Relaxed structures from a DFT study of the aqueous cleavage of the Al-O bond of Al(OH)2(H2O)-OSi(OH)3 (a cluster model of a silicate of Al) by HBr; 3 further explicit waters, its parts already together

They can include metastable forms and fragments. Learned potentials proposed many of the starting structures.

The reactants' complex (1 Al, 1 Br, 14 H, 10 O and 1 Si atoms, singlet), relaxed in B3LYP-D4 in a continuum of water:
27
pbc="F F F"
O 2.364 0.007 -2.385
Si 1.826 0 -0.836
O 3.091 0.422 0.122
O 1.348 -1.555 -0.509
O 0.592 1.006 -0.706
Al -1.063 1.265 -0.214
O -2.116 2.625 -0.532
O -1.767 0.412 -1.819
O -1.725 -0.181 0.808
Br 2.03 0.871 3.216
O -0.9 -2.049 -2.063
O -0.448 2.057 1.488
O 0.168 -1.515 2.01
H 3.151 -0.514 -2.604
H 2.884 0.581 1.071
H 0.986 -1.705 0.394
H -2.082 3.373 0.077
H -2.719 0.479 -1.995
H -1.051 -0.705 1.353
H -2.274 -0.835 0.344
H -0.633 -2.321 -2.954
H -1.49 -0.543 -1.992
H -0.063 -1.997 -1.543
H 0.315 1.676 1.998
H -1.116 2.317 2.143
H -0.038 -2.27 2.584
H 0.733 -0.904 2.542

The products' complex (1 Al, 1 Br, 14 H, 10 O and 1 Si atoms, singlet), relaxed in B3LYP-D4 in a continuum of water:
27
pbc="F F F"
O -1.916 1.082 0.136
Si -2.073 0.018 -1.102
O -3.557 0.208 -1.769
O -1.057 0.37 -2.332
O -1.899 -1.513 -0.565
Al 1.209 0.216 2.032
O 1.694 -1.455 1.907
O -0.516 0.38 2.221
O 1.572 1.05 0.451
Br 2.403 1.381 3.673
O 0.593 -2.528 -0.273
O 0.007 3.025 -0.12
O 1.487 -0.44 -1.69
H -1.435 0.776 0.967
H -4.319 0.295 -1.177
H -0.107 0.132 -2.214
H 2.626 -1.695 2.001
H -0.963 0.017 2.997
H -0.997 -1.905 -0.436
H 1.026 1.877 0.209
H 1.289 -1.34 -1.32
H 1.019 -2.242 0.584
H 0.738 -3.482 -0.358
H 0.108 3.359 -1.025
H -0.807 2.466 -0.133
H 1.623 0.48 -0.383
H 2.25 -0.533 -2.28

An intermediate (1 Al, 1 Br, 14 H, 10 O and 1 Si atoms, singlet), relaxed in B3LYP-D4 in a continuum of water:
27
pbc="F F F"
O -2.075 -1.207 1.707
Si -2.163 -0.884 0.116
O -2.364 -2.195 -0.809
O -3.391 0.175 -0.065
O -0.711 -0.179 -0.357
Al 0.948 -0.93 -1.101
O 1.564 -1.022 0.656
O 1.257 0.554 -2
O 0.042 -2.309 -1.722
Br 3.221 -1.97 -1.772
O -0.322 2.047 0.927
O 1.651 2.842 -0.65
O 0.238 0.005 2.631
H -1.296 -0.857 2.199
H -1.5 -2.454 -1.259
H -3.698 0.385 -0.96
H 2.47 -1.303 0.859
H 2.024 0.498 -2.587
H 0.548 -3.051 -2.079
H -1.076 2.657 0.949
H -0.564 0.734 0.074
H 1.524 2.022 -1.205
H 0.399 2.496 0.4
H 1.113 -0.642 1.482
H 1.449 3.585 -1.238
H 0.094 0.918 2.285
H 0.617 0.087 3.52
